Relaxed surfaces of K4Hf5O12 (P-3m1)

Miller indices refer to the conventional cell with roughly a = 5.8 Å, c = 10.3 Å. A slab's termination, or an adsorbate's site, needn't be the most stable one. Unless it was free, the lattice is the bulk crystal's, which may come from another functional.

A (10-11) slab (15 Hf, 12 K and 36 O atoms), relaxed in r2SCAN:
63
Lattice="5.7861 0 0 2.8931 11.519 0 0 0 30.3763" pbc="T T F"
K 2.893 9.762 8.03
O 5.786 9.979 8.03
K 2.893 3.944 9.099
O 5.786 3.284 9.223
Hf 5.786 9.931 9.869
O 1.524 0.237 10.226
O 4.262 0.237 10.226
Hf 5.786 1.617 10.196
O 4.275 8.643 10.282
O 7.297 8.643 10.282
O 1.518 5.676 10.655
O 4.268 5.676 10.655
Hf 2.893 7.248 10.784
Hf 5.786 4.525 11.094
O 1.365 2.536 11.457
O 4.422 2.536 11.457
Hf 2.893 1.155 11.602
K 2.893 10.192 12.075
O 5.786 10.704 12.354
O 2.893 7.582 12.699
K 5.786 7.622 12.662
K 2.893 4.582 13.114
O 5.786 4.733 13.08
O 2.893 1.389 13.655
K 5.786 2 13.754
Hf 5.786 10.864 14.356
O 4.252 9.564 14.648
O 7.32 9.564 14.648
Hf 2.893 7.737 14.72
O 4.348 6.475 15.024
O 7.224 6.475 15.024
Hf 5.786 4.979 15.188
O 1.438 3.484 15.352
O 4.348 3.484 15.352
O 1.534 0.395 15.728
O 4.252 0.395 15.728
Hf 2.893 2.222 15.657
Hf 2.893 10.614 16.021
K 5.786 7.959 16.622
O 2.893 8.57 16.721
O 5.786 5.226 17.297
K 2.893 5.377 17.262
K 5.786 2.337 17.714
O 2.893 2.377 17.677
O 2.893 10.774 18.022
K 5.786 11.286 18.302
Hf 2.893 8.804 18.775
O 4.422 7.423 18.92
O 7.151 7.423 18.92
Hf 5.786 5.434 19.282
Hf 2.893 2.711 19.593
O 1.518 4.283 19.721
O 4.268 4.283 19.721
O 1.511 1.316 20.094
O 4.275 1.316 20.094
Hf 5.786 8.342 20.18
O 4.262 9.722 20.15
O 7.311 9.722 20.15
Hf 5.786 0.028 20.508
O 5.786 6.675 21.153
K 2.893 6.015 21.277
K 2.893 0.197 22.347
O 2.893 11.499 22.346

A (10-11) slab (15 Hf, 12 K and 36 O atoms), relaxed in r2SCAN:
63
Lattice="5.7861 0 0 2.8931 11.519 0 0 0 30.3763" pbc="T T F"
O 5.786 9.614 8.078
K 5.786 7.069 8.492
K 2.893 3.801 9.115
O 5.786 3.25 9.165
Hf 5.786 9.944 9.859
Hf 5.786 1.575 10.134
O 1.545 0.235 10.233
O 4.241 0.235 10.233
O 4.341 8.562 10.399
O 7.231 8.562 10.399
O 1.495 5.647 10.51
O 4.291 5.647 10.51
Hf 2.893 7.242 10.796
Hf 5.786 4.482 11.073
O 1.354 2.543 11.411
O 4.432 2.543 11.411
Hf 2.893 1.16 11.6
K 2.893 10.17 12.043
O 5.786 10.724 12.378
O 2.893 7.488 12.725
K 5.786 7.657 12.692
O 5.786 4.769 13.048
K 2.893 4.576 13.118
O 2.893 1.411 13.65
K 5.786 1.994 13.729
Hf 5.786 10.87 14.365
Hf 2.893 7.726 14.734
O 4.255 9.556 14.653
O 7.318 9.556 14.653
O 4.35 6.468 15.06
O 7.222 6.468 15.06
Hf 5.786 4.979 15.188
O 1.436 3.491 15.316
O 4.35 3.491 15.316
Hf 2.893 2.233 15.642
O 1.532 0.403 15.723
O 4.255 0.403 15.723
Hf 2.893 10.608 16.012
K 5.786 7.964 16.647
O 2.893 8.548 16.727
O 5.786 5.19 17.329
K 2.893 5.383 17.259
K 5.786 2.302 17.684
O 2.893 2.471 17.652
O 2.893 10.754 17.998
K 5.786 11.308 18.334
Hf 2.893 8.799 18.777
O 4.432 7.416 18.965
O 7.141 7.416 18.965
Hf 5.786 5.476 19.304
Hf 2.893 2.717 19.58
O 1.495 4.312 19.866
O 4.291 4.312 19.866
O 1.445 1.397 19.977
O 4.341 1.397 19.977
O 4.241 9.724 20.143
O 7.331 9.724 20.143
Hf 5.786 8.384 20.242
Hf 5.786 0.015 20.517
O 5.786 6.709 21.211
K 2.893 6.158 21.262
K 5.786 2.89 21.885
O 5.786 0.345 22.298

A (11-22) slab (25 Hf, 20 K and 60 O atoms), relaxed in r2SCAN:
105
Lattice="10.0219 0 0 0 11.8767 0 0 0 29.4422" pbc="T T F"
O 4.114 7.068 7.401
K 9.747 5.435 7.732
O 1.362 8.332 8.572
K 6.085 8.291 8.554
O 0.106 2.587 8.728
Hf 2.868 6.934 8.719
O 2.243 4.981 9.004
O 5.67 10.881 8.955
O 7.766 4.601 9.22
Hf 8.51 2.923 9.816
Hf 9.937 8.803 9.841
Hf 1.609 3.312 9.928
O 8.457 10.111 9.862
K 3.338 10.488 9.928
O 9.299 7.006 10.152
K 5.021 4.686 10.333
O 3.923 7.386 10.301
O 2.325 1.43 10.353
O 7.601 1.228 10.487
Hf 6.667 11.069 10.478
O 9.967 3.924 10.874
K 0.031 0.087 11.189
Hf 8.239 5.586 11.161
O 6.607 6.569 11.401
O 5.934 9.447 11.432
O 0.854 9.451 11.408
O 5.138 0.6 11.56
O 2.726 3.577 11.667
O 7.498 3.584 11.676
K 1.678 6.484 11.801
Hf 3.367 1.526 12.073
Hf 5.012 7.722 12.093
Hf 6.675 1.855 12.384
O 4.23 5.882 12.815
O 3.377 8.79 12.777
O 7.485 11.811 12.845
O 9.103 5.908 12.892
K 8.251 8.752 12.879
O 2.459 11.726 12.853
O 4.935 2.761 12.968
K 0.007 3.256 13.289
Hf 1.723 9.642 13.276
Hf 3.406 4.298 13.623
K 5.083 10.602 13.722
O 2.503 2.172 13.983
O 0.833 8.036 13.993
O 5.851 8.042 13.984
O 0.092 11.087 14.019
O 1.664 5.14 14.09
O 7.577 2.081 14.248
K 6.635 5.198 14.183
Hf 8.362 0.08 14.64
Hf 0 6.239 14.721
Hf 1.66 0.521 14.803
O 2.444 10.397 15.194
K 3.387 7.28 15.259
O 9.93 1.391 15.423
O 9.189 4.442 15.45
O 8.358 7.338 15.353
O 4.171 4.435 15.458
O 7.518 10.306 15.459
K 4.939 1.876 15.721
Hf 6.615 8.18 15.819
Hf 8.299 2.835 16.166
K 10.015 9.222 16.153
O 5.086 9.717 16.475
O 2.537 0.667 16.597
O 7.563 0.752 16.589
K 1.771 3.726 16.564
O 0.919 6.569 16.55
O 5.792 6.596 16.627
O 6.645 3.688 16.666
Hf 3.347 10.623 17.058
Hf 5.01 4.756 17.349
Hf 6.655 10.952 17.369
K 8.344 5.994 17.641
O 2.524 8.894 17.766
O 7.296 8.901 17.775
O 4.884 0.001 17.882
O 4.087 3.031 18.011
O 9.168 3.027 18.034
O 3.415 5.909 18.042
K 9.991 0.514 18.253
Hf 1.783 6.891 18.282
O 0.055 8.554 18.568
Hf 3.355 1.409 18.964
O 2.421 11.25 18.955
O 6.099 5.092 19.141
K 5.001 7.792 19.109
O 7.697 11.048 19.089
O 0.723 5.472 19.29
K 6.684 1.99 19.514
Hf 8.413 9.166 19.514
O 1.565 2.367 19.581
Hf 0.085 3.674 19.601
Hf 1.512 9.555 19.626
O 2.256 7.877 20.222
O 7.779 7.497 20.439
O 4.351 1.597 20.487
Hf 7.154 5.543 20.723
O 9.916 9.891 20.714
O 8.66 4.146 20.871
K 3.937 4.186 20.888
K 0.275 7.043 21.71
O 5.907 5.41 22.041

A (10-12) slab (15 Hf, 12 K and 36 O atoms), relaxed in r2SCAN:
63
Lattice="5.7861 0 0 0 14.4228 0 0 0 25.9487" pbc="T T F"
K 2.893 14.139 7.721
O 0 0.026 7.766
K 0 2.453 7.956
O 2.893 3.165 8.481
O 1.353 6.367 8.566
O 4.433 6.367 8.566
Hf 2.893 5.249 8.686
Hf 0 8.031 9.021
O 1.458 9.406 8.997
O 4.328 9.406 8.997
Hf 2.893 10.804 9.376
O 1.516 12.406 9.376
O 4.27 12.406 9.376
Hf 0 13.688 9.485
O 1.379 1.072 10.276
O 4.408 1.072 10.276
Hf 2.893 2.419 10.416
O 2.893 4.693 10.559
K 0 5.014 10.708
O 0 7.709 10.914
K 2.893 7.771 10.958
K 0 10.66 11.236
O 2.893 10.709 11.321
K 2.893 13.371 11.541
Hf 0 1.537 11.927
O 0 13.822 12.003
O 1.539 2.913 12.057
O 4.247 2.913 12.057
Hf 2.893 4.67 12.682
O 1.433 5.967 12.777
O 4.353 5.967 12.777
Hf 0 7.459 12.974
O 1.433 8.951 13.171
O 4.353 8.951 13.171
Hf 2.893 10.248 13.266
O 0 1.096 13.946
O 1.539 12.005 13.892
O 4.247 12.005 13.892
Hf 0 13.381 14.022
K 2.893 1.546 14.408
O 2.893 4.209 14.627
K 0 4.258 14.712
K 2.893 7.147 14.991
O 0 7.209 15.035
K 0 9.904 15.241
O 2.893 10.225 15.39
Hf 2.893 12.499 15.533
O 1.379 13.846 15.673
O 4.408 13.846 15.673
Hf 0 1.23 16.464
O 1.516 2.512 16.573
O 4.27 2.512 16.573
Hf 2.893 4.114 16.573
Hf 0 6.887 16.928
O 1.458 5.511 16.952
O 4.328 5.511 16.952
Hf 2.893 9.669 17.263
O 1.353 8.55 17.383
O 4.433 8.55 17.383
O 2.893 11.753 17.467
K 0 12.464 17.993
O 0 0.469 18.183
K 2.893 0.779 18.227

A (20-23) slab (30 Hf, 24 K and 72 O atoms), relaxed in r2SCAN with the first 42 atoms held:
126
Lattice="5.7861 0 0 2.8931 25.6183 0 0 0 26.3172" pbc="T T F"
O 1.363 0.847 11.838
O 4.423 0.847 11.838
O 2.893 13.572 11.954
Hf 5.786 25.117 11.951
O 1.46 3.954 12.076
O 4.326 3.954 12.076
Hf 2.893 5.458 12.144
Hf 5.786 8.256 12.109
O 5.786 16.749 12.095
K 2.893 16.831 12.135
K 2.893 22.442 12.076
Hf 5.786 2.66 12.179
O 1.46 6.962 12.213
O 4.326 6.962 12.213
K 5.786 14.092 12.213
K 5.786 19.703 12.153
O 2.893 19.785 12.193
Hf 2.893 11.418 12.338
O 5.786 22.963 12.334
O 1.363 10.069 12.451
O 4.423 10.069 12.451
O 1.53 12.186 13.866
O 4.256 12.186 13.866
Hf 5.786 10.837 13.98
O 5.786 24.911 13.983
O 5.786 2.47 14.124
K 2.893 8.163 14.105
O 4.353 15.293 14.105
O 7.219 15.293 14.105
Hf 2.893 19.595 14.138
K 2.893 2.552 14.164
K 5.786 5.424 14.182
O 2.893 5.506 14.222
Hf 2.893 13.999 14.208
Hf 5.786 16.797 14.173
O 4.353 18.301 14.241
O 7.219 18.301 14.241
K 2.893 25.431 14.241
O 5.786 8.684 14.363
Hf 5.786 22.757 14.366
O 4.256 21.408 14.48
O 7.316 21.408 14.48
K 2.893 17.248 7.791
K 5.786 25.255 7.835
O 1.532 3.823 7.91
O 4.254 3.823 7.91
O 1.437 6.895 7.934
O 4.349 6.895 7.934
O 5.786 16.1 7.895
K 2.893 22.423 7.94
O 1.429 9.903 8.048
O 4.357 9.903 8.048
O 2.893 19.817 8.008
K 5.786 19.927 7.98
Hf 5.786 2.684 8.146
Hf 2.893 5.48 8.136
O 5.786 22.817 8.075
O 5.786 0.597 8.23
Hf 5.786 8.27 8.158
Hf 2.893 11.148 8.238
O 1.57 12.953 8.383
O 4.216 12.953 8.383
Hf 5.786 14.31 8.541
Hf 2.893 13.753 9.924
O 4.319 18.172 9.941
O 7.254 18.172 9.941
O 2.893 5.503 10.044
K 2.893 8.243 10.042
K 5.786 11.085 9.962
O 4.459 14.979 9.999
O 7.114 14.979 9.999
Hf 2.893 19.776 9.951
Hf 5.786 22.567 9.975
O 5.786 2.38 10.052
K 5.786 5.444 10.127
O 5.786 8.427 10.12
Hf 5.786 16.953 10.116
O 4.333 21.259 10.133
O 7.239 21.259 10.133
K 2.893 2.71 10.209
Hf 5.786 0.115 10.267
O 2.893 11.505 10.277
O 4.418 24.41 10.353
O 7.154 24.41 10.353
O 5.786 10.75 16.04
O 4.418 23.463 15.964
O 7.154 23.463 15.964
K 5.786 19.545 16.108
Hf 2.893 22.14 16.05
O 1.44 0.996 16.184
O 4.346 0.996 16.184
Hf 2.893 5.303 16.201
O 2.893 13.828 16.197
K 2.893 16.811 16.191
O 1.566 7.276 16.318
O 4.22 7.276 16.318
K 5.786 14.012 16.276
O 5.786 16.752 16.273
O 2.893 19.875 16.265
Hf 5.786 25.306 16.342
Hf 5.786 2.479 16.366
O 1.426 4.083 16.377
O 4.361 4.083 16.377
Hf 5.786 8.502 16.394
K 2.893 11.17 16.355
Hf 2.893 7.945 17.777
O 1.323 9.302 17.935
O 4.463 9.302 17.935
Hf 5.786 11.107 18.079
O 2.893 21.658 18.087
Hf 2.893 13.985 18.159
Hf 5.786 16.775 18.181
Hf 2.893 19.571 18.171
O 5.786 25.057 18.243
K 2.893 2.329 18.338
O 5.786 2.438 18.309
O 1.464 12.352 18.27
O 4.322 12.352 18.27
O 2.893 6.155 18.422
O 4.33 15.36 18.383
O 7.242 15.36 18.383
O 4.426 18.432 18.407
O 7.147 18.432 18.407
K 2.893 25.451 18.377
K 5.786 5.007 18.527
K 5.786 22.618 18.483

A (10-11) slab (25 Hf, 20 K and 60 O atoms), relaxed in r2SCAN with the first 41 atoms held:
105
Lattice="5.7861 0 0 2.8931 11.519 0 0 0 39.4003" pbc="T T F"
O 1.433 3.487 15.386
O 4.353 3.487 15.386
O 1.53 0.387 15.698
O 4.256 0.387 15.698
Hf 2.893 2.231 15.715
Hf 2.893 10.598 16.047
K 5.786 7.987 16.641
O 2.893 8.545 16.804
K 2.893 5.305 17.2
O 5.786 5.392 17.225
O 2.893 2.387 17.663
K 5.786 2.475 17.688
O 2.893 10.753 18.084
K 5.786 11.311 18.247
Hf 2.893 8.7 18.841
Hf 5.786 5.548 19.173
O 4.423 7.392 19.19
O 7.149 7.392 19.19
O 1.46 4.292 19.502
O 4.326 4.292 19.502
Hf 2.893 2.8 19.7
O 1.46 1.307 19.898
O 4.326 1.307 19.898
Hf 5.786 0.051 20.227
O 4.256 9.726 20.21
O 7.316 9.726 20.21
Hf 5.786 8.418 20.559
K 2.893 5.808 21.153
O 5.786 6.365 21.316
K 5.786 3.125 21.712
O 2.893 3.213 21.737
O 5.786 0.207 22.175
K 2.893 0.295 22.2
O 5.786 8.573 22.596
K 2.893 9.131 22.759
Hf 5.786 6.52 23.353
Hf 2.893 3.368 23.685
O 1.53 5.213 23.702
O 4.256 5.213 23.702
O 1.433 2.112 24.014
O 4.353 2.112 24.014
K 2.893 9.758 8.033
O 5.786 9.979 8.034
K 2.893 3.928 9.096
O 5.786 3.271 9.22
Hf 5.786 9.925 9.873
O 1.521 0.222 10.238
O 4.265 0.222 10.238
Hf 5.786 1.606 10.201
O 4.275 8.634 10.28
O 7.297 8.634 10.28
O 1.519 5.67 10.647
O 4.268 5.67 10.647
Hf 2.893 7.242 10.781
Hf 5.786 4.516 11.077
O 1.366 2.529 11.454
O 4.42 2.529 11.454
Hf 2.893 1.145 11.613
K 2.893 10.191 12.073
O 5.786 10.676 12.363
O 2.893 7.591 12.697
K 5.786 7.616 12.651
K 2.893 4.547 13.111
O 5.786 4.727 13.063
O 2.893 1.372 13.647
K 5.786 1.992 13.775
Hf 5.786 10.867 14.362
Hf 2.893 7.736 14.71
O 4.248 9.548 14.7
O 7.324 9.548 14.7
O 4.35 6.483 14.995
O 7.222 6.483 14.995
Hf 5.786 4.983 15.151
Hf 5.786 0.616 24.25
O 4.329 10.635 24.405
O 7.243 10.635 24.405
O 4.431 7.57 24.7
O 7.141 7.57 24.7
Hf 5.786 9.382 24.69
Hf 2.893 6.251 25.038
K 5.786 3.607 25.625
O 2.893 4.227 25.754
O 5.786 0.872 26.337
K 2.893 1.052 26.289
K 2.893 9.503 26.749
O 5.786 9.527 26.703
O 2.893 6.442 27.037
K 5.786 6.928 27.327
Hf 2.893 4.454 27.787
O 1.366 3.07 27.947
O 4.42 3.07 27.947
Hf 5.786 1.083 28.324
Hf 5.786 9.877 28.619
O 4.412 11.449 28.753
O 7.161 11.449 28.753
O 4.404 8.485 29.12
O 7.168 8.485 29.12
Hf 5.786 3.994 29.199
O 1.521 5.377 29.163
O 4.265 5.377 29.163
Hf 2.893 7.194 29.527
O 5.786 2.328 30.181
K 2.893 1.671 30.304
O 2.893 7.14 31.367
K 5.786 7.36 31.367
